Relaxed surfaces of Cs4BaI6 (R-3c)

Miller indices refer to the conventional cell with roughly a = 14.8 Å, c = 18.4 Å. A slab's termination, or an adsorbate's site, needn't be the most stable one. Unless it was free, the lattice is the bulk crystal's, which may come from another functional.

A (11-20) slab (4 Ba, 16 Cs and 24 I atoms), relaxed in r2SCAN+rVV10:
44
Lattice="10.487 0 0 0.3129 14.9378 0 0 0 29.3641" pbc="T T F"
I 0.853 1.942 8.288
I 4.547 5.527 8.288
Cs 1.719 8.316 8.409
Cs 3.994 14.09 8.409
I 4.814 10.422 9.283
I 0.899 11.985 9.283
Cs 7.943 3.734 9.385
I 7.035 0.025 10.001
I 8.852 7.444 10.001
Ba 5.54 7.477 10.859
Cs 8.1 11.203 10.892
Ba 10.66 14.929 10.859
Cs 2.7 3.734 11.098
I 3.083 0.069 12.057
I 2.317 7.4 12.057
I 9.851 2.814 12.734
I 6.036 4.655 12.734
Cs 2.856 11.203 12.806
I 6.299 9.317 13.646
I 9.901 13.09 13.646
Cs 6.542 0.862 13.826
Cs 9.345 6.607 13.826
Cs 1.298 0.862 15.538
Cs 4.101 6.607 15.538
I 1.055 9.317 15.718
I 4.658 13.09 15.718
I 4.608 2.814 16.63
I 0.792 4.655 16.63
Cs 8.1 11.203 16.558
I 8.326 0.069 17.307
I 7.561 7.4 17.307
Cs 7.943 3.734 18.266
Ba 0.297 7.477 18.505
Cs 2.856 11.203 18.472
Ba 5.416 14.929 18.505
I 1.791 0.025 19.363
I 3.609 7.444 19.363
Cs 2.7 3.734 19.979
I 10.057 10.422 20.081
I 6.142 11.985 20.081
Cs 6.963 8.316 20.955
Cs 9.237 14.09 20.955
I 6.097 1.942 21.076
I 9.79 5.527 21.076

A (01-12) slab (4 Ba, 16 Cs and 24 I atoms), relaxed in r2SCAN+rVV10 with the first 16 atoms held:
44
Lattice="10.487 0 0 0 14.7198 0 0 0 31.3178" pbc="T T F"
Cs 3.683 10.172 12.805
Cs 8.927 11.908 12.805
I 4.273 2.732 13.779
I 9.516 4.628 13.779
I 0.428 9.095 14.79
I 5.671 12.985 14.79
Cs 2.387 0 15.659
Cs 7.631 1.736 15.659
Cs 2.387 5.624 15.659
Cs 7.631 7.36 15.659
I 4.346 9.095 16.528
I 9.59 12.985 16.528
I 0.501 2.732 17.539
I 5.745 4.628 17.539
Cs 1.091 10.172 18.513
Cs 6.334 11.908 18.513
Cs 7.766 0.194 8.301
Cs 2.523 7.166 8.301
I 4.585 2.105 9.123
I 9.828 5.255 9.123
I 0.837 9.982 9.981
I 6.081 12.098 9.981
Cs 1.295 2.766 11.316
Cs 6.539 4.594 11.316
I 8.285 1.025 11.844
I 3.042 6.335 11.844
Ba 10.241 7.399 11.848
Ba 4.997 14.68 11.848
I 7.024 8.371 12.086
I 1.78 13.709 12.086
I 8.149 8.377 19.207
I 2.906 13.703 19.207
Ba 10.101 0 19.473
I 6.89 0.964 19.473
I 1.646 6.396 19.473
Ba 4.857 7.36 19.473
Cs 3.578 2.9 20.136
Cs 8.821 4.46 20.136
I 4.322 10.157 21.421
I 9.566 11.922 21.421
I 0.611 1.742 22.221
I 5.855 5.617 22.221
Cs 7.626 8.964 22.809
Cs 2.383 13.115 22.809

A (21-31) slab (6 Ba, 24 Cs and 36 I atoms), relaxed in r2SCAN+rVV10 with the first 44 atoms held:
66
Lattice="10.487 0 0 0.4694 23.5844 0 0 0 34.1542" pbc="T T F"
Cs 8.256 15.443 12.529
I 7.706 19.213 12.719
I 4.586 1.593 12.852
Cs 8.413 23.08 13.211
Cs 1.56 4.217 13.629
Ba 0.469 18.991 13.695
Cs 9.396 10.181 13.761
Cs 3.013 14.901 14.178
I 6.371 12.804 14.538
I 3.719 18.769 14.67
Cs 3.169 22.539 14.86
I 8.65 2.902 15.108
I 4.816 5.766 15.271
Cs 4.153 9.639 15.41
I 10.142 16.377 15.711
I 0.897 7.417 15.813
Ba 5.4 2.502 16.025
I 10.372 21.172 16.237
I 1.127 12.212 16.34
Cs 7.116 18.95 16.641
I 6.454 22.823 16.78
I 2.15 2.103 16.943
Cs 8.1 6.05 17.191
I 7.55 9.82 17.38
I 4.898 15.785 17.513
Cs 8.256 13.688 17.873
Cs 1.873 18.408 18.29
Cs 9.24 0.788 18.422
Ba 0.313 9.598 18.356
Cs 2.856 5.509 18.84
I 6.214 3.412 19.199
I 3.563 9.376 19.332
Cs 3.013 13.146 19.522
I 8.963 17.094 19.769
I 5.129 19.958 19.933
Cs 3.996 0.246 20.071
I 9.985 6.984 20.373
I 1.21 21.609 20.475
Ba 5.713 16.694 20.687
I 10.216 11.779 20.899
I 0.971 2.82 21.001
Cs 6.96 9.557 21.303
I 6.297 13.43 21.441
I 2.463 16.294 21.605
I 4.379 11.015 8.195
Cs 1.795 13.578 9.262
Cs 3.21 8.258 10.222
I 9.038 12.262 10.562
I 4.982 15.175 10.718
Cs 4.249 18.938 10.95
Ba 5.753 11.867 11.201
I 1.08 16.749 11.212
I 1.333 21.62 11.7
I 6.281 8.635 12.215
I 2.484 11.275 12.317
Cs 8.453 20.249 21.786
I 7.58 0.375 21.921
Cs 8.279 4.1 22.373
Cs 9.497 15.057 22.892
Ba 0.364 0.254 23.204
Cs 3.175 19.64 23.331
I 6.622 17.637 23.822
I 4.113 23.252 23.878
I 10.398 21.024 24.933
I 9.463 2.377 25.474
Cs 7.395 23.237 25.646

A (10-11) slab (2 Ba, 8 Cs and 12 I atoms), relaxed in r2SCAN+rVV10 with the first 8 atoms held:
22
Lattice="10.487 0 0 -0.1565 10.4858 0 0 0 26.2544" pbc="T T F"
I 0.501 0.905 11.57
Cs 8.77 4.128 12.196
Cs 2.231 8.134 12.196
I 5.515 6.297 12.822
Cs 3.527 2.909 13.432
I 9.433 7.535 14.042
I 6.924 1.074 14.173
Ba 10.174 0.308 14.817
Cs 2.496 1.53 8.523
I 4.114 8.793 8.939
I 8.375 6.385 9.087
Ba 5.167 5.648 9.549
I 5.821 2.373 10.098
I 1.948 4.786 10.353
Cs 7.375 9.462 11.007
I 2.792 9.974 15.485
I 0.033 3.577 15.633
Cs 6.135 8.14 16.015
I 4.366 4.935 16.897
Cs 1.14 6.891 17.119
Cs 7.249 2.703 17.531
I 8.99 9.82 17.948

A (12-32) slab (6 Ba, 24 Cs and 36 I atoms), relaxed in r2SCAN+rVV10 with the first 28 atoms held:
66
Lattice="14.941 0 0 0.2196 18.0721 0 0 0 29.3524" pbc="T T F"
I 5.819 1.863 12.46
Cs 4.01 7.603 12.541
I 0.381 8.778 12.473
Cs 4.12 16.64 12.541
I 2.091 4.308 12.623
I 7.748 15.465 12.609
I 10.543 1.128 13.145
Cs 8.6 4.596 13.166
Cs 11.59 15.226 13.548
I 0.491 16.191 13.629
I 9.671 11.799 13.723
I 4.947 10.911 14.194
Cs 1.239 12.218 14.173
Ba 7.69 0.088 14.676
Ba 7.8 9.124 14.676
Cs 14.361 6.03 15.18
I 10.653 7.337 15.158
I 5.929 6.449 15.629
I 0.168 2.057 15.723
Cs 4.01 3.023 15.804
Cs 7 13.653 16.187
I 5.057 17.121 16.208
I 7.852 2.784 16.743
I 13.509 13.941 16.73
Cs 11.48 1.609 16.811
Cs 11.59 10.645 16.811
I 0.278 9.47 16.879
I 9.781 16.385 16.893
Cs 11.275 4.759 8.227
I 14.843 3.37 8.386
I 13.116 8.09 8.365
I 3.125 7.249 8.926
Cs 1.028 10.457 9.121
Cs 3.939 3.349 9.333
I 7.867 3.767 9.262
I 2.341 17.924 9.585
I 12.35 16.902 9.921
Cs 8.595 0.232 10.051
Ba 0.222 6.094 10.265
Ba 0.323 15.342 10.377
I 3.11 13.288 10.714
Cs 6.783 12.02 11.091
I 13.498 12.563 11.227
I 7.727 8.218 11.412
Cs 11.575 9.079 11.688
Cs 14.236 1.629 11.827
I 12.306 5.112 11.92
I 3.294 13.137 17.433
Cs 1.363 16.62 17.526
Cs 4.025 9.169 17.664
I 7.873 10.03 17.94
I 2.102 5.685 18.125
Cs 8.816 6.229 18.261
I 12.49 4.961 18.639
Ba 0.336 2.906 18.976
Ba 0.437 12.154 19.087
Cs 7.005 18.016 19.301
I 3.25 1.346 19.432
I 13.259 0.324 19.767
Cs 11.661 14.899 20.02
I 7.733 14.481 20.09
Cs 14.572 7.792 20.232
I 12.475 10.999 20.427
I 2.484 10.158 20.987
I 0.757 14.879 20.966
Cs 4.324 13.489 21.125

A (10-10) slab (6 Ba, 24 Cs and 36 I atoms), relaxed in r2SCAN+rVV10 with the first 30 atoms held:
66
Lattice="14.7198 0 0 0 18.433 0 0 0 30.0362" pbc="T T F"
I 13.723 1.092 12.439
I 0.996 10.309 12.439
I 1.735 5.052 12.866
I 5.625 7.237 12.921
I 12.985 14.268 12.866
I 9.095 16.453 12.921
I 6.363 1.98 13.348
I 8.356 11.196 13.348
Cs 10.172 1.536 14.397
Cs 4.548 10.753 14.397
I 11.988 5.052 14.592
I 2.732 14.268 14.592
Ba 0 3.072 15.018
Cs 0 7.68 15.018
Cs 9.096 7.68 15.018
Ba 0 12.289 15.018
Cs 0 16.897 15.018
Cs 5.624 16.897 15.018
I 2.732 1.092 15.445
I 11.988 10.309 15.445
Cs 4.548 4.608 15.64
Cs 10.172 13.825 15.64
I 8.356 4.165 16.688
I 6.363 13.381 16.688
I 5.625 8.124 17.115
I 9.095 17.341 17.115
I 12.985 1.092 17.171
I 1.735 10.309 17.171
I 0.996 5.052 17.597
I 13.723 14.268 17.597
I 6.05 7.254 8.278
I 8.67 16.471 8.278
I 5.228 2.147 8.84
I 9.492 11.363 8.84
Cs 3.031 7.765 10.281
Cs 11.689 16.982 10.281
Ba 7.238 0.046 10.527
I 10.063 2.026 10.511
Ba 7.482 9.263 10.527
I 4.657 11.243 10.511
Cs 7.321 4.661 10.658
Cs 7.399 13.877 10.658
Cs 12.744 4.547 10.907
Cs 1.975 13.764 10.907
I 10.219 7.278 11.305
I 4.501 16.495 11.305
Cs 2.933 1.532 11.616
Cs 11.787 10.748 11.616
Cs 11.787 4.613 18.421
Cs 2.933 13.829 18.421
I 10.219 8.082 18.731
I 4.501 17.299 18.731
Cs 1.975 1.597 19.129
Cs 12.744 10.813 19.129
Cs 7.399 1.484 19.379
Cs 7.321 10.7 19.379
I 4.657 4.118 19.526
Ba 7.482 6.098 19.509
I 10.063 13.335 19.526
Ba 7.238 15.315 19.509
Cs 3.031 7.596 19.755
Cs 11.689 16.812 19.755
I 9.492 3.997 21.196
I 5.228 13.214 21.196
I 6.05 8.106 21.758
I 8.67 17.323 21.758

A (02-21) slab (4 Ba, 16 Cs and 24 I atoms), relaxed in r2SCAN+rVV10 with the first 18 atoms held:
44
Lattice="14.7198 0 0 -7.3599 13.0026 0 0 0 29.8873" pbc="T T F"
I 0.996 5.997 12.661
I 10.091 2.687 12.833
I -1.735 9.878 13.552
Cs -2.812 6.073 13.798
Ba 7.36 4.418 13.883
Cs 2.812 2.763 13.969
I -5.625 11.961 14.214
I 4.628 6.15 14.933
I -0.996 2.84 15.105
Cs 1.736 8.774 15.389
Cs 7.36 8.774 15.389
I 6.363 1.704 15.673
I 4.628 11.397 15.845
I 9.095 5.586 16.564
Cs 10.172 1.781 16.81
Ba 0 0.126 16.895
Cs -2.812 11.474 16.98
I -1.735 7.669 17.226
I 2.102 7.414 8.312
I -1.245 11.462 9.155
Cs 0.404 4.283 9.281
Cs 9.057 4.46 9.566
I -2.629 6.636 9.911
I 1.277 0.996 10.575
Ba 0.037 8.745 10.637
Cs -4.454 10.536 10.844
I 5.68 3.431 11.117
Cs 4.426 7.108 11.187
I 2.741 10.445 12.001
I 8.292 7.219 12.063
Cs 7.269 0.047 12.305
Cs 12.961 0.05 12.511
I 2.713 1.935 17.818
Cs 5.377 4.475 18.24
I 1.019 11.521 18.177
Cs -0.014 4.471 18.573
I 8.122 10.273 18.66
I 2.81 7.269 18.999
I 12.773 1.315 19.446
Cs 4.462 10.694 19.611
Cs 10.281 7.452 19.947
Ba -0.143 8.866 19.987
I -2.758 10.708 20.741
I -1.314 6.204 21.623

A (13-41) slab (6 Ba, 24 Cs and 36 I atoms), relaxed in r2SCAN+rVV10 with the first 33 atoms held:
66
Lattice="14.941 0 0 7.0313 22.2234 0 0 0 30.2156" pbc="T T F"
I 11.979 2.476 12.646
Ba 14.502 19.786 12.76
I 9.994 14.873 12.875
Cs 3.68 0.036 13.628
Cs 3.571 5.557 13.727
I 5.38 9.092 13.912
I 5.27 14.666 13.858
Cs 13.812 9.694 14.038
Cs 13.702 15.215 14.136
I 7.412 4.722 14.217
I 11.649 18.604 14.184
I 7.083 21.339 14.361
Ba 14.831 2.509 14.497
I 14.67 5.903 14.632
I 7.309 0.296 14.776
I 10.104 8.638 14.809
Cs 8.051 12.027 14.857
Cs 7.941 17.548 14.955
I 16.483 12.575 15.135
I 16.373 18.15 15.081
Cs 18.182 21.684 15.266
Cs 11.041 4.982 15.365
I 11.759 12.369 16.118
Ba 7.251 7.456 16.233
I 2.743 2.542 16.347
Cs 3.461 9.929 17.101
Cs 18.292 15.45 17.199
I 12.96 2.336 17.331
I 20.101 18.985 17.384
Cs 13.592 19.587 17.51
Cs 6.451 2.884 17.609
I 4.398 6.273 17.657
I 7.193 14.615 17.689
I 9.316 15.361 8.246
I 19.019 14.505 9.357
Cs 10.956 12.681 9.976
Cs 10.833 18.026 10.409
I 12.7 21.605 10.536
Ba 7.101 14.923 10.785
Cs 21.07 22.02 10.759
I 14.471 16.892 10.909
I 7.599 11.55 10.988
I 7.032 18.347 11.212
Cs 8.351 2.031 11.512
I 17.435 20.971 11.481
I 1.81 2.676 11.702
Cs 18.237 17.245 11.767
Cs 3.877 11.844 11.899
I 14.628 8.933 17.679
Ba 14.564 12.343 18.052
Cs 15.644 5.281 18.25
I 7.138 10.216 18.243
I 14.432 15.804 18.182
I 9.905 18.663 18.214
Cs 7.623 21.773 18.21
I 9.083 5.675 18.488
Cs 10.85 9.408 18.643
Cs 10.717 14.96 18.884
I 17.471 12.325 19.765
Ba 6.965 17.581 20.021
I 12.676 12.239 20.803
Cs 6.147 12.96 20.881
I 18.927 16.161 20.983
I 7.103 20.506 21.572
Cs 15.52 14.85 21.769
I 8.719 15.42 21.966
